Relaxed surfaces of Ba2Cr2Ti4O13 (C2/m)

Miller indices refer to the conventional cell with roughly a = 15.2 Å, b = 4.0 Å, c = 9.2 Å, beta = 98.3°. A slab's termination, or an adsorbate's site, needn't be the most stable one. Unless it was free, the lattice is the bulk crystal's, which may come from another functional.

A (100) slab (4 Ba, 4 Cr, 26 O and 8 Ti atoms), relaxed in r2SCAN+U with the first 20 atoms held:
42
Lattice="7.8237 0 0 0.0003 9.1432 0 0 0 23.191" pbc="T T F"
O 1.956 2.71 9.332
O 5.868 2.71 9.332
Ti 1.956 7.545 9.256
Ti 5.868 7.545 9.256
O 0.001 7.305 9.388
O 3.913 7.305 9.388
O 1.956 0.059 9.924
O 5.868 0.059 9.924
Ti 1.957 4.445 9.876
Ti 5.868 4.445 9.876
O 0 4.586 10.359
O 3.912 4.586 10.359
O 1.956 6.357 10.941
O 5.868 6.357 10.941
Cr 1.956 1.657 11.018
Cr 5.868 1.657 11.018
Cr 0.001 6.424 11.204
Cr 3.912 6.424 11.204
O 0 1.725 11.281
O 3.912 1.725 11.281
Ba 3.908 6.361 6.916
O 2.163 8.205 7.531
O 5.669 8.202 7.537
Ba 0.001 0.886 8.364
Ba 3.91 0.966 8.403
O 2.068 5.449 8.416
O 5.756 5.458 8.426
O 5.866 3.449 11.857
O 1.957 3.467 11.868
Ti 0.006 3.624 12.433
Ti 3.904 3.627 12.433
O 3.988 8.034 12.42
O 7.748 8.033 12.429
Ti 0.022 0.655 12.833
O 1.955 0.725 12.752
Ti 3.893 0.656 12.833
O 5.867 0.734 12.817
O 4.018 5.343 12.914
O 7.714 5.341 12.914
O 0.001 2.414 13.751
O 3.909 2.414 13.751
Ba 5.868 6.846 13.78

A (100) slab (4 Ba, 4 Cr, 26 O and 8 Ti atoms), relaxed in r2SCAN+U with the first 15 atoms held:
42
Lattice="7.8237 0 0 0.0003 9.1432 0 0 0 23.191" pbc="T T F"
O 0.001 2.414 6.943
O 3.909 2.414 6.943
Ba 5.868 6.846 6.913
O 4.018 5.343 7.779
O 7.714 5.341 7.78
Ti 0.022 0.655 7.861
O 1.955 0.725 7.941
Ti 3.893 0.656 7.861
O 5.867 0.734 7.876
Ti 0.006 3.624 8.26
Ti 3.904 3.627 8.261
O 3.988 8.034 8.274
O 7.748 8.033 8.264
O 5.866 3.449 8.836
O 1.957 3.467 8.825
Cr 0.032 6.432 9.408
Cr 3.881 6.428 9.414
O 0 1.673 9.478
O 3.912 1.66 9.486
Cr 1.951 1.678 9.705
Cr 5.872 1.662 9.68
O 5.873 6.316 9.685
O 1.952 6.295 9.756
O 0.004 4.584 10.295
O 3.907 4.556 10.272
O 5.893 0.063 10.731
O 1.928 0.073 10.754
Ti 1.956 4.468 10.814
Ti 5.874 4.453 10.78
O 3.908 7.326 11.199
O 0.004 7.356 11.234
O 1.934 2.694 11.411
O 5.891 2.691 11.393
Ti 1.928 7.504 11.476
Ti 5.902 7.5 11.457
Ba 3.914 0.928 12.233
O 5.766 5.494 12.224
Ba 7.818 0.931 12.285
O 2.06 5.479 12.275
O 5.667 8.157 13.148
O 2.179 8.154 13.17
Ba 3.925 6.344 13.764

A (100) slab with H2O added as an adsorbate (4 Ba, 4 Cr, 2 H, 27 O and 8 Ti atoms), relaxed in r2SCAN+U with the first 7 atoms held:
45
Lattice="7.8237 0 0 0.0003 9.1432 0 0 0 23.191" pbc="T T F"
Ba 3.908 6.361 6.913
O 2.163 8.205 7.529
O 5.669 8.202 7.534
Ba 0.001 0.886 8.362
Ba 3.91 0.966 8.4
O 2.068 5.449 8.413
O 5.756 5.458 8.423
O 1.929 2.691 9.226
O 5.893 2.692 9.24
Ti 1.932 7.505 9.224
Ti 5.893 7.502 9.225
O 0.002 7.322 9.443
O 3.909 7.309 9.519
O 1.916 0.059 9.933
O 5.906 0.051 9.937
Ti 1.953 4.446 9.864
Ti 5.872 4.439 9.876
O 3.91 4.548 10.438
O -0.001 4.567 10.364
Cr 1.931 1.689 10.936
O 1.953 6.275 10.933
Cr 5.891 1.669 10.956
O 5.868 6.302 10.999
O 3.91 1.637 11.088
O 0 1.694 11.181
Cr 0.028 6.373 11.259
Cr 3.882 6.398 11.325
O 5.867 3.446 11.819
O 1.956 3.466 11.83
Ti 0.003 3.619 12.395
Ti 3.912 3.618 12.39
O 7.797 7.955 12.373
O 3.959 7.963 12.56
Ti 3.885 0.634 12.693
O 1.942 0.728 12.663
O 5.886 0.695 12.694
Ti 0.018 0.521 12.757
O 7.735 5.318 12.935
O 4.023 5.277 13.006
O 3.918 2.313 13.648
O 7.796 2.512 13.772
Ba 5.907 6.88 13.842
H 7.739 1.492 14.686
O 7.75 0.414 14.895
H 0.803 0.227 15.247

A (100) slab with H2O added as an adsorbate (4 Ba, 4 Cr, 2 H, 27 O and 8 Ti atoms), relaxed in r2SCAN+U with the first 7 atoms held:
45
Lattice="7.8237 0 0 0.0003 9.1432 0 0 0 23.191" pbc="T T F"
Ba 3.908 6.361 6.913
O 2.163 8.205 7.529
O 5.669 8.202 7.534
Ba 0.001 0.886 8.362
Ba 3.91 0.966 8.4
O 2.068 5.449 8.413
O 5.756 5.458 8.423
O 1.929 2.704 9.213
O 5.893 2.71 9.224
Ti 1.929 7.497 9.228
Ti 5.889 7.502 9.234
O 3.911 7.303 9.53
O 7.822 7.345 9.506
O 1.936 0.055 9.913
O 5.882 0.055 9.926
Ti 1.951 4.453 9.868
Ti 5.876 4.453 9.882
O 3.905 4.549 10.43
O 0.005 4.582 10.402
Cr 1.948 1.673 10.911
Cr 5.872 1.678 10.929
O 1.95 6.292 10.952
O 5.87 6.285 11.023
O 3.908 1.636 11.093
O 7.823 1.643 11.101
Cr 3.884 6.399 11.343
Cr 0.026 6.41 11.351
O 1.951 3.436 11.816
O 5.869 3.446 11.814
Ti 0.017 3.58 12.362
Ti 3.893 3.583 12.362
O 1.953 0.685 12.603
O 5.869 0.726 12.645
O 4.006 7.93 12.621
O 7.73 7.931 12.635
Ti 0.002 0.584 12.708
Ti 3.897 0.583 12.701
O 3.939 5.24 12.98
O 7.79 5.245 12.967
O 3.93 2.313 13.662
O 7.805 2.323 13.667
Ba 5.864 6.531 14.019
H 5.109 3.336 14.829
H 6.624 3.336 14.828
O 5.867 3.883 15.114

A (100) slab with H2O added as an adsorbate (4 Ba, 4 Cr, 2 H, 27 O and 8 Ti atoms), relaxed in r2SCAN+U with the first 15 atoms held:
45
Lattice="7.8237 0 0 0.0003 9.1432 0 0 0 23.191" pbc="T T F"
O 0.001 2.414 6.943
O 3.909 2.414 6.943
Ba 5.868 6.846 6.913
O 4.018 5.343 7.779
O 7.714 5.341 7.78
Ti 0.022 0.655 7.861
O 1.955 0.725 7.941
Ti 3.893 0.656 7.861
O 5.867 0.734 7.876
Ti 0.006 3.624 8.26
Ti 3.904 3.627 8.261
O 3.988 8.034 8.274
O 7.748 8.033 8.264
O 5.866 3.449 8.836
O 1.957 3.467 8.825
Cr 0.012 6.438 9.402
Cr 3.895 6.436 9.413
O 0.003 1.671 9.479
O 3.909 1.658 9.486
Cr 1.954 1.668 9.722
Cr 5.87 1.659 9.694
O 5.869 6.325 9.674
O 1.948 6.354 9.749
O 0.009 4.587 10.279
O 3.906 4.568 10.264
O 5.89 0.08 10.753
Ti 1.957 4.459 10.792
Ti 5.879 4.468 10.763
O 1.935 0.092 10.878
O 0.013 7.349 11.216
O 3.897 7.323 11.204
O 1.943 2.714 11.381
O 5.877 2.711 11.392
Ti 1.911 7.474 11.402
Ti 5.892 7.551 11.475
O 2.058 5.493 12.232
O 5.801 5.49 12.21
Ba 3.918 1.03 12.363
Ba 0.005 1.112 12.404
O 5.629 8.135 13.166
O 2.13 7.946 13.31
Ba 3.981 6.199 13.757
H 2.017 8.82 13.788
O 1.956 1.221 14.248
H 1.902 1.237 15.206

A (100) slab with H2O added as an adsorbate (4 Ba, 4 Cr, 2 H, 27 O and 8 Ti atoms), relaxed in r2SCAN+U with the first 7 atoms held:
45
Lattice="7.8237 0 0 0.0003 9.1432 0 0 0 23.191" pbc="T T F"
Ba 3.908 6.361 6.913
O 2.163 8.205 7.529
O 5.669 8.202 7.534
Ba 0.001 0.886 8.362
Ba 3.91 0.966 8.4
O 2.068 5.449 8.413
O 5.756 5.458 8.423
O 1.923 2.685 9.24
O 5.895 2.694 9.248
Ti 1.935 7.511 9.227
Ti 5.888 7.511 9.23
O 0.001 7.312 9.419
O 3.91 7.31 9.512
O 1.908 0.055 9.939
O 5.907 0.051 9.944
Ti 1.977 4.437 9.855
Ti 5.848 4.438 9.862
O 0.003 4.545 10.375
O 3.914 4.54 10.431
O 1.955 6.276 10.923
Cr 1.906 1.668 10.971
Cr 5.905 1.656 10.985
O 5.87 6.288 10.978
O 3.905 1.64 11.11
O 7.817 1.711 11.247
Cr 0.026 6.393 11.219
Cr 3.889 6.408 11.328
O 1.942 3.475 11.838
O 5.887 3.448 11.859
Ti 7.812 3.669 12.277
O 7.765 7.974 12.271
Ti 3.903 3.629 12.399
O 3.991 7.977 12.521
Ti 3.891 0.636 12.712
O 1.945 0.723 12.695
O 5.868 0.763 12.726
Ti 0.021 0.451 12.929
O 7.755 5.311 12.9
O 4.012 5.29 12.997
O 3.871 2.362 13.67
O 0.16 2.522 13.833
Ba 5.954 6.919 13.886
H 1.062 2.557 14.178
O 7.549 9.008 14.742
H 7.343 0.628 15.291

A (100) slab with H2O added as an adsorbate (4 Ba, 4 Cr, 2 H, 27 O and 8 Ti atoms), relaxed in r2SCAN+U with the first 7 atoms held:
45
Lattice="7.8237 0 0 0.0003 9.1432 0 0 0 23.191" pbc="T T F"
Ba 3.908 6.361 6.913
O 2.163 8.205 7.529
O 5.669 8.202 7.534
Ba 0.001 0.886 8.362
Ba 3.91 0.966 8.4
O 2.068 5.449 8.413
O 5.756 5.458 8.423
O 1.933 2.687 9.246
O 5.889 2.689 9.239
Ti 1.929 7.515 9.226
Ti 5.898 7.508 9.226
O 3.908 7.272 9.447
O 0.003 7.357 9.483
O 5.858 0.049 9.94
O 1.963 0.055 9.946
Ti 1.927 4.446 9.85
Ti 5.9 4.432 9.861
O 3.909 4.517 10.398
O 0.004 4.575 10.4
O 1.949 6.272 10.923
Cr 1.986 1.671 10.971
Cr 5.834 1.654 10.979
O 5.874 6.297 10.978
O 0.001 1.646 11.118
O 3.907 1.702 11.228
Cr 3.888 6.381 11.214
Cr 0.024 6.419 11.332
O 5.859 3.458 11.821
O 1.966 3.467 11.867
O 3.957 7.981 12.244
Ti 3.885 3.671 12.282
Ti 7.81 3.63 12.395
O 7.781 7.982 12.529
Ti 7.818 0.64 12.72
O 5.877 0.719 12.712
O 1.966 0.775 12.722
Ti 3.842 0.447 12.92
O 3.988 5.306 12.911
O 7.706 5.301 12.978
O 7.766 2.378 13.672
O 4.111 2.496 13.812
Ba 5.772 6.948 13.871
H 5.054 2.434 14.031
O 4.116 8.963 14.728
H 4.076 0.536 15.369

A (100) slab with NH3 added as an adsorbate (4 Ba, 4 Cr, 3 H, 1 N, 26 O and 8 Ti atoms), relaxed in r2SCAN+U with the first 7 atoms held:
46
Lattice="7.8237 0 0 0.0003 9.1432 0 0 0 23.191" pbc="T T F"
Ba 3.908 6.361 6.913
O 2.163 8.205 7.529
O 5.669 8.202 7.534
Ba 0.001 0.886 8.362
Ba 3.91 0.966 8.4
O 2.068 5.449 8.413
O 5.756 5.458 8.423
O 1.922 2.692 9.218
Ti 1.928 7.504 9.22
Ti 5.893 7.502 9.226
O 5.901 2.69 9.25
O 0 7.331 9.449
O 3.908 7.303 9.513
O 5.896 0.049 9.942
O 1.925 0.058 9.925
Ti 1.945 4.444 9.862
Ti 5.877 4.441 9.879
O 3.909 4.548 10.432
O 7.823 4.583 10.367
Cr 1.931 1.683 10.929
O 1.951 6.281 10.933
Cr 5.897 1.665 10.962
O 5.866 6.304 11.011
O 3.916 1.641 11.082
O 0.001 1.683 11.17
Cr 0.034 6.397 11.281
Cr 3.87 6.395 11.311
O 5.862 3.448 11.82
O 1.961 3.465 11.816
Ti 0.009 3.614 12.385
Ti 3.906 3.612 12.38
O 7.78 7.988 12.404
O 3.942 7.958 12.55
O 1.957 0.728 12.645
Ti 3.888 0.63 12.678
O 5.876 0.695 12.732
Ti 0.02 0.586 12.813
O 7.747 5.32 12.949
O 3.996 5.272 13
O 3.899 2.312 13.65
O 7.818 2.451 13.698
Ba 5.883 6.839 13.774
N 0.535 0.173 14.991
H 1.2 0.944 14.994
H 1.025 8.451 15.191
H 7.683 0.379 15.717

A (100) slab with NH3 added as an adsorbate (4 Ba, 4 Cr, 3 H, 1 N, 26 O and 8 Ti atoms), relaxed in r2SCAN+U with the first 15 atoms held:
46
Lattice="7.8237 0 0 0.0003 9.1432 0 0 0 23.191" pbc="T T F"
O 0.001 2.414 6.943
O 3.909 2.414 6.943
Ba 5.868 6.846 6.913
O 4.018 5.343 7.779
O 7.714 5.341 7.78
Ti 0.022 0.655 7.861
O 1.955 0.725 7.941
Ti 3.893 0.656 7.861
O 5.867 0.734 7.876
Ti 0.006 3.624 8.26
Ti 3.904 3.627 8.261
O 3.988 8.034 8.274
O 7.748 8.033 8.264
O 5.866 3.449 8.836
O 1.957 3.467 8.825
Cr 0.031 6.431 9.412
Cr 3.881 6.433 9.42
O 0 1.676 9.478
O 3.912 1.659 9.485
Cr 1.95 1.678 9.707
Cr 5.873 1.662 9.682
O 5.872 6.319 9.697
O 1.952 6.3 9.769
O 0.004 4.581 10.295
O 3.908 4.563 10.271
O 1.928 0.083 10.772
O 5.892 0.073 10.751
Ti 1.963 4.47 10.803
Ti 5.867 4.458 10.768
O 0.004 7.343 11.235
O 3.908 7.314 11.212
O 1.95 2.699 11.399
O 5.875 2.698 11.38
Ti 1.917 7.529 11.481
Ti 5.912 7.523 11.465
O 5.79 5.456 12.249
Ba 3.915 0.933 12.253
O 2.038 5.436 12.301
Ba 7.817 1.034 12.363
O 2.183 8.143 13.18
O 5.662 8.146 13.16
H 7.007 4.147 13.44
H 0.773 4.157 13.452
Ba 3.923 6.345 13.764
N 7.802 3.677 13.886
H 7.794 3.983 14.853

A (100) slab with NH3 added as an adsorbate (4 Ba, 4 Cr, 3 H, 1 N, 26 O and 8 Ti atoms), relaxed in r2SCAN+U with the first 7 atoms held:
46
Lattice="7.8237 0 0 0.0003 9.1432 0 0 0 23.191" pbc="T T F"
Ba 3.908 6.361 6.913
O 2.163 8.205 7.529
O 5.669 8.202 7.534
Ba 0.001 0.886 8.362
Ba 3.91 0.966 8.4
O 2.068 5.449 8.413
O 5.756 5.458 8.423
O 1.933 2.689 9.219
O 5.886 2.689 9.25
Ti 1.932 7.503 9.222
Ti 5.89 7.503 9.224
O 0 7.346 9.489
O 3.91 7.286 9.478
O 5.869 0.049 9.942
O 1.948 0.057 9.926
Ti 1.95 4.442 9.861
Ti 5.871 4.442 9.878
O 3.909 4.544 10.396
O 7.823 4.58 10.399
Cr 1.965 1.682 10.931
O 1.949 6.278 10.932
Cr 5.849 1.664 10.963
O 5.874 6.299 11.01
O 7.817 1.647 11.096
O 3.909 1.673 11.155
Cr 0.038 6.403 11.32
Cr 3.875 6.379 11.272
O 5.876 3.445 11.821
O 1.94 3.463 11.815
Ti 0.002 3.603 12.383
Ti 3.899 3.615 12.381
O 3.956 7.982 12.378
O 7.788 7.959 12.559
Ti 0.022 0.628 12.693
O 1.951 0.725 12.651
O 5.859 0.695 12.732
Ti 3.893 0.576 12.794
O 3.98 5.31 12.963
O 7.734 5.277 12.983
O 0.008 2.323 13.659
O 3.906 2.439 13.687
Ba 5.835 6.837 13.773
N 3.463 0.186 15.004
H 2.894 1.032 15.02
H 2.889 8.527 15.23
H 4.176 0.319 15.71

A (100) slab with NH3 added as an adsorbate (4 Ba, 4 Cr, 3 H, 1 N, 26 O and 8 Ti atoms), relaxed in r2SCAN+U with the first 15 atoms held:
46
Lattice="7.8237 0 0 0.0003 9.1432 0 0 0 23.191" pbc="T T F"
O 0.001 2.414 6.943
O 3.909 2.414 6.943
Ba 5.868 6.846 6.913
O 4.018 5.343 7.779
O 7.714 5.341 7.78
Ti 0.022 0.655 7.861
O 1.955 0.725 7.941
Ti 3.893 0.656 7.861
O 5.867 0.734 7.876
Ti 0.006 3.624 8.26
Ti 3.904 3.627 8.261
O 3.988 8.034 8.274
O 7.748 8.033 8.264
O 5.866 3.449 8.836
O 1.957 3.467 8.825
Cr 0.029 6.433 9.408
Cr 3.883 6.429 9.416
O 0 1.671 9.479
O 3.912 1.662 9.485
Cr 1.952 1.678 9.704
Cr 5.872 1.66 9.682
O 5.872 6.314 9.687
O 1.952 6.298 9.751
O 0.004 4.582 10.29
O 3.907 4.558 10.275
O 1.934 0.071 10.745
O 5.888 0.06 10.736
Ti 1.955 4.465 10.808
Ti 5.875 4.453 10.781
O 3.906 7.324 11.21
O 0.005 7.358 11.23
O 1.936 2.694 11.411
O 5.889 2.69 11.394
Ti 1.93 7.505 11.462
Ti 5.9 7.496 11.472
Ba 3.917 0.925 12.241
O 5.788 5.49 12.228
Ba 7.821 0.926 12.284
O 2.038 5.485 12.262
O 2.133 8.169 13.168
O 5.681 8.158 13.157
Ba 3.911 6.316 13.801
H 0.816 5.501 14.372
H 1.203 7.031 14.584
N 1.21 6.128 15.072
H 0.542 6.187 15.832

A (100) slab with NH3 added as an adsorbate (4 Ba, 4 Cr, 3 H, 1 N, 26 O and 8 Ti atoms), relaxed in r2SCAN+U with the first 7 atoms held:
46
Lattice="7.8237 0 0 0.0003 9.1432 0 0 0 23.191" pbc="T T F"
Ba 3.908 6.361 6.913
O 2.163 8.205 7.529
O 5.669 8.202 7.534
Ba 0.001 0.886 8.362
Ba 3.91 0.966 8.4
O 2.068 5.449 8.413
O 5.756 5.458 8.423
O 1.925 2.683 9.237
Ti 1.934 7.51 9.226
Ti 5.888 7.511 9.23
O 5.89 2.689 9.258
O 0 7.313 9.417
O 3.91 7.31 9.511
O 5.908 0.049 9.95
O 1.907 0.055 9.938
Ti 1.975 4.436 9.853
Ti 5.848 4.438 9.863
O 0.002 4.548 10.368
O 3.913 4.539 10.429
O 1.954 6.276 10.92
Cr 1.904 1.668 10.968
Cr 5.908 1.652 10.994
O 5.868 6.288 10.98
O 3.906 1.635 11.115
O 7.817 1.725 11.236
Cr 0.027 6.395 11.22
Cr 3.884 6.406 11.323
O 1.944 3.473 11.832
O 5.883 3.449 11.86
Ti 7.813 3.67 12.273
O 7.779 7.973 12.274
Ti 3.9 3.625 12.395
O 3.983 7.978 12.519
Ti 3.871 0.636 12.716
O 1.946 0.723 12.696
O 5.882 0.751 12.752
Ti 0.002 0.451 12.935
O 7.763 5.314 12.897
O 3.989 5.287 12.993
O 3.871 2.359 13.67
O 0.146 2.537 13.822
Ba 5.934 6.901 13.871
H 1.028 2.569 14.213
N 7.654 8.959 14.856
H 0.668 8.491 15.193
H 7.47 0.584 15.493

A (100) slab (4 Ba, 4 Cr, 26 O and 8 Ti atoms), relaxed in r2SCAN+U with the first 7 atoms held:
42
Lattice="7.8237 0 0 0.0003 9.1432 0 0 0 23.191" pbc="T T F"
Ba 3.908 6.361 6.913
O 2.163 8.205 7.529
O 5.669 8.202 7.534
Ba 0.001 0.886 8.362
Ba 3.91 0.966 8.4
O 2.068 5.449 8.413
O 5.756 5.458 8.423
O 1.929 2.714 9.204
O 5.891 2.714 9.225
Ti 1.931 7.501 9.228
Ti 5.891 7.5 9.232
O 0.001 7.342 9.507
O 3.909 7.3 9.531
O 1.935 0.064 9.906
O 5.883 0.056 9.92
Ti 1.95 4.457 9.872
Ti 5.874 4.453 9.886
O 0.001 4.583 10.41
O 3.909 4.551 10.44
Cr 1.948 1.692 10.896
Cr 5.872 1.677 10.924
O 1.951 6.286 10.956
O 5.871 6.302 11.026
O 3.909 1.649 11.071
O 7.822 1.656 11.08
Cr 3.881 6.392 11.342
Cr 0.03 6.403 11.351
O 5.87 3.435 11.819
O 1.951 3.45 11.819
Ti 0.005 3.584 12.384
Ti 3.906 3.587 12.385
O 1.953 0.689 12.573
O 5.87 0.69 12.632
O 3.969 7.933 12.6
O 7.769 7.934 12.612
Ti 0.016 0.607 12.681
Ti 3.882 0.606 12.673
O 4 5.245 13.009
O 7.732 5.251 12.993
O 0.002 2.292 13.641
O 3.91 2.281 13.636
Ba 5.863 6.776 13.899
